Relaxed structures: Hf3Ni on amorphous ZrO2

The learned potential PET-MAD made the oxide and the electrode by melting and quenching. DFT then relaxed the atoms toward forces of 0.1 eV/Å.

A periodic stack of oxide and electrode (Hf47Ni15O84Zr42), relaxed in r2SCAN:
188
Lattice="10.5 0 0 0 10.5 0 0 0 25.7848" pbc="T T T"
O 2.898 7.08 -0.001
Zr 3.245 2.195 0.1
Zr 9.613 9.194 0.389
Zr 0.921 6.067 0.582
O 8.027 7.718 0.679
Zr 10.076 2.224 0.844
O 3.265 0.162 0.928
Zr 6.846 0.969 1.083
O 5.164 2.556 1.209
O 0.487 4.17 1.163
O 0.194 0.292 1.425
O 7.938 2.726 1.374
O 5.139 8.21 1.494
O 0.11 7.724 1.615
Zr 6.628 4.307 1.741
O 4.709 5.434 1.656
O 7.797 9.854 1.842
O 2.508 2.451 2.046
O 2.027 5.919 2.395
Zr 7.046 8.015 2.378
Zr 1.875 0.015 2.571
O 7.639 5.882 2.632
O 2.59 8.617 2.567
Zr 3.887 7 2.796
O 5.942 0.894 2.998
O 10.323 2.48 2.97
Zr 1.292 3.999 3.113
Zr 4.369 2.352 3.218
O 5.844 3.796 3.565
Zr 1.007 7.57 3.624
O 5.579 7.283 3.846
O 0.001 5.753 3.915
O 0.535 9.544 3.885
O 3.178 3.959 4.044
O 2.993 0.868 4.096
O 8.22 8.024 4.19
O 8.577 0.664 4.267
Zr 8.593 5.917 4.406
O 8.34 3.942 4.606
O 2.724 7.066 4.645
Zr 6.659 0.68 4.946
Zr 9.589 2.323 4.94
O 0.847 3.424 5.077
O 5.117 9.787 5.226
O 5.09 2.03 5.277
Zr 9.489 9.499 5.408
Zr 6.381 3.849 5.666
Zr 6.149 7.965 5.767
O 7.059 5.923 5.902
Zr 2.652 3.949 5.991
O 0.351 7.949 6.001
Zr 3.661 0.446 6.075
O 7.45 9.68 6.145
O 10.297 0.767 6.209
O 7.609 2.198 6.241
O 4.588 4.457 6.578
Zr 2.368 7.446 6.722
O 4.464 7.405 6.761
O 2.697 2.162 6.861
O 1.745 5.43 6.972
O 2.627 9.526 7.04
Hf 7.701 6.089 7.997
Hf 10.076 7.984 8.139
Hf 10.293 0.556 8.239
Hf 7.544 9.273 8.174
Hf 7.78 2.76 8.28
Hf 5.145 4.253 8.542
Hf 0.348 5.205 8.497
Hf 5.03 7.711 8.719
Hf 2.445 2.195 8.896
Hf 2.63 9.813 9.128
Ni 10.224 2.962 9.162
Hf 5.313 0.725 9.412
Hf 1.818 7.313 10.181
Ni 6.629 5.189 10.279
Hf 8.243 0.738 10.377
Ni 3.882 3.458 10.461
Ni 9.873 6.643 10.577
Hf 7.45 7.555 10.743
Ni 4.444 8.876 10.859
Hf 0.442 1.687 11.148
Hf 8.945 4.366 11.22
Hf 4.436 6.045 11.233
Hf 1.669 4.455 11.329
Hf 10.203 9.226 11.321
Hf 6.238 2.774 11.418
Hf 3.458 1.382 11.909
Hf 6.22 10.182 12.234
Hf 2.677 9.029 12.641
Ni 4.188 3.946 12.825
Ni 5.56 7.72 12.925
Ni 0.007 3.406 13.084
Hf 0.552 6.816 13.119
Hf 8.486 1.697 13.23
Ni 1.171 1.127 13.438
Hf 6.46 5.215 13.478
Hf 8.245 7.95 13.518
Hf 3.598 6.328 14.158
Hf 2.171 3.515 14.316
Hf 5.28 1.679 14.392
Hf 10.49 9.687 14.6
Hf 9.265 4.83 14.773
Hf 4.786 9.011 15.044
Ni 4.759 4.09 15.187
Ni 2.13 8.319 15.158
Ni 6.671 7.22 15.257
Hf 2.544 0.616 15.491
Hf 7.486 10.355 15.466
Hf 9.982 1.975 15.71
Hf 9.346 7.613 16.42
Hf 1.534 6.146 16.471
Ni 1.256 3.505 16.641
Hf 7.041 2.999 16.674
Hf 5.248 5.902 16.899
Ni 3.61 7.866 17.22
Hf 5.014 0.592 17.266
Hf 3.651 3.29 17.261
Ni 7.704 5.922 17.268
Hf 9.636 4.396 17.631
Hf 6.481 8.505 17.848
Hf 9.057 0.136 17.871
Hf 1.406 9.161 17.852
O 5.529 2.438 18.158
Hf 1.354 1.538 18.267
O 4.571 4.814 18.621
O 5.501 10.058 18.993
Zr 10.404 6.824 19.343
O 2.973 2.554 19.378
O 1.697 5.816 19.43
O 8.056 1.037 19.506
Zr 3.612 6.561 19.606
O 9.982 4.473 19.709
Zr 7.102 6.151 19.79
O 0.824 8.587 19.75
O 6.898 8.233 19.851
O 0.306 1.971 20.189
Zr 8.745 2.817 20.152
Zr 4.836 3.239 20.164
Zr 1.474 3.859 20.198
Zr 3.734 10.156 20.271
O 8.836 6.708 20.635
Zr 6.98 10.123 20.649
O 6.851 3.951 20.659
O 5.193 1.269 20.818
O 3.657 8.227 20.79
O 3.356 4.581 20.899
O 5.345 6.304 20.853
Zr 0.532 10.407 20.854
O 9.039 9.582 21.005
O 2.409 0.342 21.715
O 5.29 9.708 22.064
O 8.832 3.238 22.249
O 1.264 3.9 22.288
Zr 9.218 8.025 22.258
O 7.381 0.684 22.416
O 4.789 3.141 22.37
Zr 5.063 7.652 22.438
O 0.164 6.575 22.538
O 0.765 8.983 22.504
O 7.136 7.741 22.638
Zr 6.739 4.129 22.794
O 3.211 6.571 22.844
O 10.47 0.886 22.874
Zr 5.376 1.171 23
Zr 3.111 4.548 22.982
O 8.183 5.479 23.316
O 5.358 5.464 23.44
Zr 8.774 1.605 23.63
Zr 10.146 4.754 23.555
Zr 1.646 7.564 23.719
Zr 1.697 0.191 23.777
O 3.201 9.05 23.886
O 6.73 2.517 23.991
O 3.611 1.203 24.095
O 8.933 8.554 24.256
O 1.51 5.406 24.391
Zr 7.587 6.949 24.655
O 5.454 7.665 24.657
O 9.61 3.159 24.772
O 3.667 4.032 24.971
O 0.897 9.173 25.072
O 9.761 6.135 25.178
O 5.759 0.072 25.342
O 1.353 1.749 25.277
Zr 4.597 5.858 25.452
O 8.747 0.737 25.555
Zr 4.276 9.211 25.66
O 6.638 5.373 25.766

A periodic stack of oxide and electrode (Hf47Ni15O84Zr42), relaxed in r2SCAN:
188
Lattice="10.5 0 0 0 10.5 0 0 0 25.6364" pbc="T T T"
Zr 6.979 5.733 0.051
Zr 7.182 1.184 0.307
Zr 9.702 3.375 0.332
O 5.939 9.89 0.284
Zr 2.416 3.272 0.38
O 3.288 1.408 0.602
O 0.942 4.772 0.801
O 8.867 5.23 0.97
O 0.582 2.283 1.339
Zr 9.436 9.043 1.261
O 0.43 7.361 1.375
O 8.12 2.837 1.537
O 3.17 6.558 1.537
Zr 2.373 8.632 1.799
O 6.173 5.154 1.885
O 0.753 9.854 2.01
O 6.063 1.344 2.065
O 3.675 3.572 2.08
O 8.832 0.313 2.225
O 3.781 9.952 2.444
Zr 4.099 1.532 2.536
O 8.289 7.979 2.457
Zr 0.596 5.72 2.658
Zr 4.277 5.42 2.932
Zr 0.25 1.116 3.01
Zr 7.754 4.286 2.984
O 2.179 1.667 3.513
O 9.717 4.627 3.547
Zr 7.498 0.893 3.733
O 6.285 9.642 3.671
O 2.642 8.218 3.785
O 2.215 5.432 3.877
O 5.092 7.071 3.911
O 6.701 2.958 3.981
O 9.286 2.005 4.128
O 0.023 7.048 4.193
Zr 7.494 8.087 4.258
Zr 4.49 9.096 4.416
O 7.465 5.89 4.508
O 4.509 1.054 4.552
O 8.588 9.766 4.648
O 4.486 4.46 4.784
O 0.551 0.343 5.041
Zr 1.77 7.178 5.254
Zr 2.52 1.051 5.518
Zr 9.343 5.697 5.577
Zr 5.547 2.538 5.706
O 7.147 1.282 5.88
Zr 2.666 4.406 5.968
O 5.914 8.275 5.951
O 1.253 2.773 6.103
Zr 5.564 6.07 6.056
O 8.791 7.662 6.12
O 3.4 9.731 6.077
Zr 9.782 2.074 6.208
O 8.818 3.83 6.161
Zr 9.926 9.428 6.16
O 3.432 6.605 6.299
O 0.827 5.526 6.364
O 1.17 8.499 6.568
O 3.619 2.59 6.68
O 6.169 4.174 6.812
O 9.082 0.421 7.286
Hf 5.694 8.838 7.934
Hf 7.203 1.052 7.996
Hf 7.915 4.256 7.994
Hf 2.294 9.527 8.006
Hf 1.827 2.254 8.225
Hf 8.557 7.214 8.184
Hf 4.625 3.895 8.31
Hf 3.307 6.583 8.469
Hf 0.558 5.133 8.601
Hf 9.658 10.243 9.252
Hf 4.546 1.145 9.385
Hf 5.913 6.387 9.595
Hf 9.832 2.662 10.102
Hf 0.73 7.815 10.477
Hf 8.73 5.561 10.578
Hf 7.49 8.54 10.589
Hf 4.139 8.85 10.575
Hf 1.677 0.46 10.69
Hf 6.264 3.459 10.839
Hf 3.081 3.339 10.861
Hf 7.368 0.788 11.148
Hf 3.347 6.301 11.606
Hf 0.713 4.846 11.856
Hf 4.394 1.036 12.389
Hf 9.818 9.792 12.363
Ni 9.311 7.046 12.473
Ni 2.39 9.331 12.537
Ni 8.383 4.623 12.823
Ni 4.401 3.678 12.985
Hf 6.162 5.93 12.988
Hf 9.408 2.345 13.14
Hf 1.727 1.837 13.321
Hf 6.067 9.116 13.362
Hf 6.576 2.572 13.765
Ni 3.925 7.403 13.891
Hf 1.075 7.593 13.868
Ni 7.984 0.214 14.009
Ni 10.413 5.21 14.221
Hf 2.654 5.063 14.334
Hf 8.5 7.888 14.686
Hf 3.37 9.887 14.834
Ni 5.655 0.545 15.193
Ni 5.327 4.693 15.175
Hf 10.391 0.072 15.312
Hf 3.719 2.446 15.259
Hf 8.137 4.824 15.322
Hf 0.493 3.14 15.733
Ni 8.437 1.911 15.814
Hf 5.47 7.42 15.92
Ni 2.915 7.134 16.217
Ni 1.916 1.078 16.582
Hf 0.558 6.106 16.738
Ni 10.176 8.408 16.667
Hf 7.421 9.944 16.734
Hf 6.356 2.839 16.933
Hf 3.749 4.781 17.242
Ni 6.322 5.235 17.39
Hf 2.063 9.121 17.496
Hf 4.437 0.787 17.646
Ni 8.759 3.97 17.551
Hf 8.039 6.905 17.707
Hf 9.762 1.543 18.064
O 7.785 8.905 18.591
O 0.849 5.739 18.737
O 3.692 9.87 18.84
O 5.382 2.277 18.919
Zr 9.85 8.749 19.12
O 3.301 4.707 19.275
O 8.917 2.916 19.431
Zr 5.861 9.126 19.48
O 9.8 0.264 19.635
O 9.031 6.777 19.642
O 1.503 8.588 19.555
Zr 9.832 4.792 19.709
Zr 2.501 6.573 19.689
Zr 6.89 3.654 19.921
O 4.091 7.689 20.218
Zr 3.901 3.047 20.374
O 7.104 0.015 20.586
O 6.551 7.664 20.724
O 2.562 1.425 20.757
Zr 2.74 9.827 20.784
O 5.412 4.444 21.156
O 4.763 9.962 21.158
O 8.189 4.882 21.294
O 1.459 6.376 21.411
O 9.488 8.669 21.439
Zr 8.994 0.199 21.549
O 0.03 3.916 21.599
Zr 8.249 6.942 21.67
O 7.459 2.225 21.804
O 0.938 10.201 21.973
O 4.782 2.254 22.139
Zr 4.946 7.784 22.131
O 2.76 3.758 22.16
Zr 6.016 0.659 22.298
O 2.833 8.48 22.376
Zr 1.61 1.701 22.601
O 9.983 1.667 22.564
Zr 8.795 3.327 22.805
Zr 1.236 4.927 22.823
Zr 0.795 8.266 22.822
O 9.879 6.678 22.996
Zr 4.9 4.088 23.132
O 4.271 6.154 23.117
O 6.885 7.287 23.126
O 7.7 10.16 23.09
O 5.227 9.355 23.503
O 2.933 0.644 23.556
O 6.668 4.49 24.131
O 9.872 4.596 24.212
O 1.665 6.449 24.237
O 1.386 3.009 24.264
O 5.748 1.453 24.468
Zr 7.024 8.824 24.566
O 8.521 2.358 24.679
O 0.13 8.552 24.674
O 3.74 4.492 25
Zr 4.164 10.479 25
Zr 3.604 6.637 25.1
Zr 10.226 6.494 25.16
O 5.569 7.104 25.447
O 8.319 7.38 25.423
O 3.153 8.69 25.533
O 8.412 10.078 25.509

A periodic stack of oxide and electrode (Hf47Ni15O84Zr42), relaxed in r2SCAN:
188
Lattice="10.5 0 0 0 10.5 0 0 0 25.0751" pbc="T T T"
O 2.855 2.071 0.062
Zr 7.574 1.831 0.186
Zr 3.802 4.005 0.153
O 1.657 8.224 0.217
O 9.47 8.207 0.232
O 5.665 5.015 0.276
O 9.268 3.131 0.398
O 0.769 0.595 0.694
O 8.674 0.188 0.908
O 2.826 5.612 0.918
O 6.133 0.186 1.089
Zr 5.825 6.768 1.332
O 3.349 10.358 1.305
O 8.159 5.464 1.567
O 0.243 5.867 1.589
O 1.082 3.21 1.744
O 4.492 8.156 1.683
O 7.238 2.893 1.903
O 7.242 8.272 1.869
Zr 9.216 7.229 1.99
Zr 2.457 1.698 2.121
Zr 2.279 8.723 2.1
O 3.843 3.402 2.209
Zr 9.979 0.162 2.529
Zr 9.239 3.747 2.586
O 0.134 8.626 2.619
Zr 1.917 5.02 2.736
Zr 5.388 9.794 2.893
O 1.545 0.112 3.143
Zr 5.671 2.595 3.161
O 5.863 6.111 3.174
O 2.168 7.039 3.186
O 4.197 1.077 3.271
O 9.787 1.926 3.518
O 6.612 0.907 3.772
O 3.705 9.095 3.918
O 0.18 4.482 3.965
O 8.849 6.974 4.113
O 9.046 9.889 4.133
O 8.115 4.114 4.3
O 2.055 2.349 4.382
O 2.943 5.144 4.528
O 6.424 9.002 4.459
O 5.402 3.699 4.736
Zr 6.613 7.045 4.698
Zr 2.866 0.265 4.908
Zr 10.137 8.433 5.144
Zr 2.863 7.228 5.178
O 1.615 9.015 5.33
Zr 7.577 0.032 5.47
Zr 9.494 5.372 5.474
Zr 0.291 2.297 5.595
Zr 3.474 3.578 5.679
O 0.755 6.569 5.731
O 4.866 7.132 5.788
O 4.078 1.577 5.934
Zr 6.882 3.88 6.214
O 7.461 5.921 6.199
O 6.885 1.839 6.331
O 9.348 0.847 6.389
O 1.501 0.78 6.509
O 9.225 3.597 6.708
O 1.751 3.37 6.93
O 5.011 3.846 7.342
Hf 4.867 8.37 7.498
Hf 2.016 9.412 7.479
Hf 5.181 1.294 7.592
Hf 0.461 6.913 7.784
Hf 7.87 6.907 8.006
Hf 9.416 9.577 7.957
Hf 8.315 1.842 8.077
Ni 6.84 9.924 8.234
Hf 1.765 1.829 8.375
Hf 3.224 4.686 8.466
Hf 9.417 4.507 8.837
Hf 6.178 3.875 9.333
Ni 5.229 6.348 9.48
Ni 10.191 1.765 9.791
Hf 3.03 7.508 9.863
Hf 3.853 10.365 9.947
Ni 6.333 1.257 9.952
Ni 3.813 2.513 9.963
Ni 1.253 5.788 9.985
Hf 6.319 8.431 10.2
Hf 0.954 9.949 10.386
Hf 9.629 7.377 10.525
Hf 8.515 10.409 10.805
Hf 1.253 3.548 10.861
Hf 8.352 2.905 11.251
Hf 4.09 5.018 11.352
Hf 7.215 5.763 11.68
Ni 9.892 5.027 11.769
Hf 5.81 0.212 12.279
Ni 7.689 8.239 12.327
Ni 2.676 9.592 12.298
Hf 3.233 1.837 12.404
Hf 1.557 6.699 12.503
Hf 4.574 7.88 12.745
Hf 0.3 1.643 12.816
Hf 10.21 9.2 13.024
Hf 5.928 3.279 13.257
Ni 1.289 4.258 13.472
Hf 9.295 6.633 13.979
Hf 8.219 1.107 14.069
Hf 9.162 3.89 14.085
Hf 3.696 5.229 14.27
Ni 2.679 7.667 14.626
Hf 7.191 9.004 14.556
Hf 1.99 10.334 14.651
Hf 4.985 1.024 15.028
Hf 6.599 6.018 14.977
Hf 2.522 2.715 15.158
Ni 0.344 7.942 15.215
Ni 7.332 2.88 15.602
Ni 9.662 10.003 15.636
Hf 4.638 8.702 15.884
Hf 0.847 5.216 16.064
Hf 10.397 1.986 16.306
Ni 4.046 6.315 16.493
Hf 5.159 3.78 16.707
Hf 8.79 7.847 16.936
Hf 8.558 4.67 17.106
Hf 1.894 8.066 17.103
Hf 7.595 0.736 17.186
Hf 2.808 0.678 17.376
O 1.511 6.14 17.863
Hf 6.126 6.598 17.973
O 6.475 2.2 18.107
O 9.246 1.503 18.257
O 1.943 9.543 18.508
O 4.425 3.947 18.672
Zr 10.372 10.228 18.737
O 9.909 8.114 18.757
Zr 3.187 5.616 19.011
Zr 4.305 9.095 19.007
O 3.858 0.842 19.22
O 9.063 4.455 19.166
Zr 10.467 6.156 19.308
Zr 0.047 2.819 19.356
Zr 5.212 2.317 19.641
O 4.624 7.065 19.602
O 6.88 6.085 19.907
Zr 7.9 8.319 19.935
O 6.051 9.42 20.029
O 0.906 1.083 20.174
O 1.244 4.367 20.164
O 1.712 7.14 20.233
O 8.99 10.053 20.537
Zr 8.041 4.491 20.963
O 3.733 5.211 20.965
O 9.197 6.552 20.99
O 3.456 9.462 20.991
O 9.043 2.681 21.112
O 6.122 3.851 21.065
O 6.453 1.322 21.224
O 3.75 2.534 21.23
Zr 2.497 0.865 21.411
Zr 5.465 6.119 21.425
O 6.94 8 21.872
Zr 8.481 0.868 22.002
Zr 2.225 7.908 21.956
Zr 2.431 4.158 22.148
Zr 5.334 9.362 22.066
O 4.334 7.582 22.341
O 1.597 2.294 22.639
O 7.319 5.566 22.605
Zr 5.548 2.478 22.724
O 4.318 0.651 22.844
O 1.654 9.896 22.758
O 2.209 6.115 22.936
Zr 8.747 7.25 22.921
O 0.335 7.747 23.073
O 4.24 4.046 23.231
O 8.761 9.337 23.257
O 9.89 1.113 23.535
O 7.059 0.611 23.618
O 7.391 3.173 23.595
O 9.584 5.641 24.007
O 1.6 4.213 24.234
O 5.479 9.173 24.167
Zr 0.181 9.629 24.192
Zr 0.692 2.401 24.614
O 7.243 7.108 24.613
Zr 7.75 4.927 24.659
Zr 1.032 6.272 24.655
Zr 4.509 0.386 24.882
O 5.38 2.268 24.879
Zr 7.419 9.228 25.002

A periodic stack of oxide and electrode (Hf47Ni15O84Zr42), relaxed in r2SCAN:
188
Lattice="10.5 0 0 0 10.5 0 0 0 24.9569" pbc="T T T"
O 2.283 6.049 0.093
Zr 6.986 1.995 0.23
O 8.815 3.206 0.177
Zr 4.096 9.713 0.222
Zr 4.383 6.169 0.422
O 0.106 1.436 0.933
O 8.57 7.451 1.046
O 0.704 3.908 1.211
O 0.098 9.25 1.228
O 2.808 0.222 1.269
O 3.798 7.97 1.34
O 5.42 1.657 1.626
O 3.659 4.395 1.599
O 5.974 9.318 1.691
O 0.553 6.771 1.948
O 8.245 4.797 1.992
O 5.671 6.291 2.058
O 7.85 1.858 2.182
Zr 9.499 3.073 2.208
Zr 1.821 5.201 2.292
Zr 1.144 0.317 2.35
Zr 4.13 2.655 2.768
Zr 9.592 8.005 2.891
Zr 6.728 0.318 3.104
Zr 4.796 7.992 3.122
O 8.548 9.762 3.171
O 2.418 1.663 3.376
Zr 6.928 5.352 3.372
O 10.355 1.611 3.573
O 3.06 6.622 3.563
O 0.132 4.252 3.694
O 5.422 3.921 3.847
O 0.581 9.451 3.836
O 8.099 6.907 3.934
O 2.72 4.046 4.037
O 5.154 1.322 4.245
O 3.499 9.171 4.272
O 6.091 9.187 4.288
O 5.553 6.592 4.695
O 0.052 7.077 4.735
Zr 1.247 2.699 4.787
O 7.91 4.147 4.782
O 7.705 1.171 4.906
Zr 9.513 0.111 5.014
Zr 3.934 5.313 5.041
Zr 1.877 8.103 5.047
Zr 6.459 2.723 5.424
Zr 9.67 5.322 5.38
Zr 6.977 7.838 5.726
O 8.616 8.956 5.796
Zr 4.409 10.308 5.835
O 0.206 1.474 6.154
O 2.688 6.313 6.23
O 0.707 4.111 6.334
O 4.941 4.169 6.44
O 8.241 6.368 6.579
O 5.704 9.014 6.792
O 5.454 1.493 6.885
Hf 9.901 7.97 7.147
Hf 1.435 0.076 7.282
Ni 2.421 8.23 7.588
Hf 1.426 5.61 7.771
Hf 10.294 2.814 7.914
Hf 3.624 2.111 7.978
Hf 5.059 4.669 8.41
Hf 8.195 5.314 8.386
Hf 6.811 1.803 8.486
Hf 5.969 8.799 8.806
Hf 9.291 10.452 9.071
Ni 2.879 4.168 9.522
Ni 10.153 6.167 9.644
Hf 3.564 7.052 9.632
Hf 3.512 10.085 9.72
Ni 6.23 6.434 9.804
Hf 0.915 8.452 9.756
Hf 1.426 1.446 10.023
Ni 6.555 3.63 10.104
Hf 8.434 7.951 10.279
Hf 8.885 2.207 10.836
Hf 0.494 4.113 10.754
Hf 4.594 2.267 10.99
Hf 7.014 0.118 11.119
Ni 2.048 5.896 11.216
Hf 8.066 4.945 11.473
Hf 4.822 5.346 11.802
Hf 5.096 8.648 11.802
Hf 10.129 9.936 11.962
Ni 2.625 3.413 12.112
Ni 6.997 7.082 12.292
Hf 10.135 6.713 12.471
Hf 2.28 8.077 12.488
Hf 2.779 0.514 12.576
Ni 0.529 1.817 12.558
Ni 6.825 2.954 12.656
Ni 8.416 1.026 13.338
Hf 9.786 3.645 13.694
Hf 2.24 5.36 13.846
Hf 5.588 0.537 13.908
Hf 7.92 8.851 13.962
Hf 4.793 3.712 14.358
Hf 7.652 5.761 14.369
Hf 4.838 7.065 14.416
Hf 10.43 0.276 14.833
Hf 2.034 2.388 14.819
Hf 0.411 7.688 15.065
Hf 3.161 9.651 15.078
Hf 7.375 2.433 15.241
Ni 0.462 4.785 15.67
Ni 7.822 0.09 16.042
Ni 7.83 7.582 16.172
Ni 8.343 4.315 16.3
Hf 4.626 1.576 16.642
Hf 5.741 8.952 16.677
Hf 2.789 4.418 16.778
Hf 10.057 2.528 16.865
Hf 5.865 5.632 16.926
Hf 3.095 7.404 17.025
Hf 1.757 0.513 17.338
Hf 9.598 9.1 17.388
Hf 9.606 6.041 17.541
O 5.193 7.257 18.122
O 5.978 2.063 18.387
O 3.47 1.2 18.508
Zr 7.373 0.513 18.615
O 0.633 1.872 18.604
O 0.746 9.683 18.718
O 5.461 4.603 18.761
O 7.842 5.809 18.751
O 5.84 9.598 18.805
Zr 7.531 3.828 18.935
O 2.791 4.141 18.922
O 0.469 5.825 19.045
O 2.794 7.834 19.122
O 8.588 1.966 19.335
Zr 7.271 7.692 19.298
O 8.63 9.438 19.365
Zr 4.443 2.871 19.587
Zr 0.789 3.823 19.599
Zr 4.096 6.026 19.645
Zr 0.666 7.742 19.648
Zr 3.933 9.89 19.567
Zr 0.576 0.508 20.357
O 9.108 4.111 20.434
O 5.871 6.595 20.627
O 6.523 3.254 20.816
O 4.429 1.247 20.903
O 1.568 2.267 20.909
O 9.094 7.14 20.901
O 2.389 10.283 20.947
O 7.168 0.389 21.045
O 4.032 4.219 21.244
O 0.362 9.025 21.297
O 1.007 4.943 21.395
O 4.705 9.131 21.414
Zr 8.382 2.281 21.477
O 3.361 6.909 21.503
Zr 8.629 9.16 21.584
O 9.591 0.633 21.756
Zr 9.526 5.437 21.997
Zr 5.657 0.402 22.397
Zr 5.5 7.423 22.429
Zr 2.467 8.716 22.403
Zr 2.797 1.8 22.5
O 9.716 3.314 22.687
Zr 5.754 3.901 22.664
Zr 2.497 5.422 22.733
O 7.549 5.169 22.798
O 1.185 6.983 22.893
O 6.924 8.945 22.871
O 7.109 2.091 23.083
O 4.652 2.299 23.226
O 3.493 10.494 23.29
O 4.577 5.505 23.393
O 1.029 1.236 23.503
O 2.151 3.548 23.519
O 4.016 8.04 23.802
O 9.327 8.617 23.753
O 9.79 5.678 24.143
O 1.482 9.069 24.166
Zr 0.315 3.01 24.323
Zr 10.323 10.35 24.428
O 5.848 0.094 24.468
O 6.395 6.987 24.509
O 8.335 0.244 24.918
O 6.308 4.013 24.869
Zr 7.868 5.415 24.937
Zr 0.443 7.345 24.861
Zr 7.436 8.879 24.934

A periodic stack of oxide and electrode (Hf47Ni15O84Zr42), relaxed in r2SCAN:
188
Lattice="10.5 0 0 0 10.5 0 0 0 25.1377" pbc="T T T"
Zr 1.993 2.545 0.09
Zr 2.126 7.995 0.302
Zr 9.764 0.169 0.407
Zr 9.799 5.515 0.401
Zr 7.461 3.177 0.607
O 3.34 4.045 0.64
O 6.089 10.007 0.723
O 3.304 1.222 1.027
O 0.998 6.505 0.98
O 0.839 3.986 1.122
O 3.637 6.578 1.132
O 0.751 9.408 1.108
O 0.69 1.474 1.418
O 6.259 7.261 1.351
O 8.638 1.541 1.506
O 3.272 9.098 1.526
O 5.98 4.522 1.647
O 8.559 9.413 1.57
O 6.039 1.969 1.653
O 8.713 4.31 1.896
O 9.091 6.766 1.944
Zr 2.314 5.162 2.124
Zr 2.1 0.183 2.376
Zr 7.111 0.221 2.369
Zr 4.598 7.862 2.581
Zr 7.347 5.91 2.671
Zr 10.275 2.861 2.756
Zr 9.467 8.408 3.233
Zr 5.425 3.213 3.311
O 3.674 4.357 3.447
O 5.781 9.391 3.374
O 0.752 4.531 3.511
O 2.881 6.912 3.581
O 4.004 1.772 3.779
O 1.439 1.885 3.8
O 5.557 6.498 3.754
O 0.541 9.77 3.86
O 3.065 9.883 3.975
O 6.447 1.391 4.109
O 7.06 4.313 4.084
O 7.949 7.314 4.113
O 8.261 9.925 4.074
O 9.305 2.068 4.329
O 0.267 7.201 4.341
Zr 4.768 0.149 4.794
Zr 1.913 8.341 4.864
Zr 2.774 2.783 5.223
Zr 4.047 5.905 5.229
Zr 6.454 8.067 5.291
O 4.391 8.24 5.285
Zr 0.406 5.316 5.393
Zr 8.008 0.931 5.464
Zr 0.455 0.98 5.556
O 4.911 3.776 5.641
O 2.437 4.753 5.708
O 8.958 5.532 6.033
O 0.562 3.172 6.099
Zr 7.147 4.542 6.165
O 6.41 10.051 6.157
O 5.922 6.237 6.283
O 4.016 1.243 6.352
O 1.671 9.763 6.496
O 7.116 2.544 6.649
Ni 2.013 6.301 7.018
O 9.246 0.948 7.147
Hf 8.904 7.009 7.497
Hf 5.062 2.749 7.573
Hf 2.781 0.643 7.932
Hf 1.371 8.33 8.006
Hf 0.988 3.183 8.112
Hf 7.078 9.59 8.132
Hf 5.836 6.631 8.361
Hf 7.888 2.104 8.638
Hf 10.311 0.337 8.822
Hf 3.203 5.515 9.212
Ni 3.256 2.853 9.295
Ni 9.593 8.53 9.351
Ni 5.619 4.178 9.553
Hf 8.072 5.032 9.689
Hf 0.331 6.092 9.671
Hf 5.178 0.855 10.119
Ni 5.845 8.81 10.083
Hf 3.288 8.727 10.282
Hf 9.949 2.794 10.744
Hf 8.176 0.147 10.825
Ni 1.625 4.141 10.767
Hf 2.113 1.258 11.048
Hf 8.029 7.712 11.173
Hf 5.114 6.668 11.476
Hf 7.049 2.611 11.68
Hf 4.128 3.813 11.669
Hf 0.42 8.903 11.724
Ni 6.85 5.06 12.17
Hf 9.624 5.415 12.202
Hf 2.036 6.439 12.21
Hf 6.123 9.381 12.726
Hf 9.831 1.02 13.116
Hf 4.443 1.436 13.327
Hf 3.268 9.051 13.376
Hf 1.66 3.469 13.457
Ni 1.888 0.788 13.591
Ni 8.791 3.322 13.59
Ni 9.849 7.618 13.679
Ni 7.178 1.145 13.868
Hf 7.306 6.534 14.085
Hf 3.956 5.896 14.232
Hf 6.352 3.623 14.464
Ni 1.477 6.921 14.794
Hf 9.985 5.121 14.949
Hf 8.381 9.268 14.857
Hf 0.767 9.717 15.097
Ni 3.828 3.459 15.21
Ni 5.337 7.785 15.157
Ni 0.706 2.175 15.427
Hf 5.547 10.16 15.559
Hf 8.787 1.738 15.769
Hf 2.924 1.302 16.228
Hf 1.902 4.842 16.501
Hf 3.106 7.976 16.508
Hf 10.043 7.545 16.81
Hf 5.002 5.056 16.904
Hf 7.968 4.39 16.986
Hf 6.136 2.087 17.085
Hf 7.059 7.248 17.117
Hf 0.328 0.57 17.899
Hf 8.168 9.911 17.978
O 2.344 1.453 18.223
O 0.558 7.161 18.543
O 1.678 4.702 18.63
O 3.232 8.159 18.58
O 6.933 1.058 18.827
O 4.669 5.149 18.984
O 0.028 2.256 19.116
O 8.562 4.341 19.081
O 6.654 7.185 19.131
Zr 3.165 10.127 19.126
Zr 8.51 2.288 19.428
Zr 10.261 5.452 19.381
Zr 3.048 6.325 19.454
O 1.142 10.013 19.539
Zr 6.569 5.052 19.62
Zr 1.838 2.895 19.71
O 5.115 9.836 19.678
Zr 10.253 8.53 19.901
O 8.29 9.3 20.08
O 3.664 1.924 20.296
Zr 5.588 1.222 20.46
O 6.645 3.063 20.548
Zr 6.287 8.443 20.635
O 9.316 6.707 20.765
O 1.546 6.852 20.845
O 0.289 4.219 21.035
O 2.861 4.458 21.05
O 4.489 7.44 21.062
O 3.05 9.775 21.434
O 9.006 1.591 21.57
O 1.449 1.929 21.561
O 6.613 5.581 21.641
O 6.598 10.434 21.599
O 10.388 9.414 21.896
Zr 8.49 10.198 22.147
Zr 3.357 2.843 22.272
O 8.457 4.111 22.317
Zr 1.494 0.048 22.43
O 5.176 1.956 22.382
Zr 1.58 5.574 22.382
O 7.402 8.146 22.442
Zr 8.396 6.226 22.539
Zr 10.102 3.013 22.739
Zr 6.47 3.612 22.663
Zr 3.841 8.287 22.764
O 4.542 4.272 23.305
O 10.341 5.724 23.422
O 1.649 3.672 23.453
O 5.056 9.687 23.64
O 3.059 1.402 23.723
O 2.691 6.735 23.656
O 2.181 9.216 23.828
O 0.244 1.154 23.904
O 5.295 7.173 24.021
O 8.397 9.956 24.148
O 6.709 2.037 24.226
O 6.824 4.704 24.426
O 8.373 6.897 24.536
O 9.315 3.49 24.648
Zr 5.005 0.871 24.701
Zr 6.866 8.363 24.695
Zr 4.914 5.392 25.014
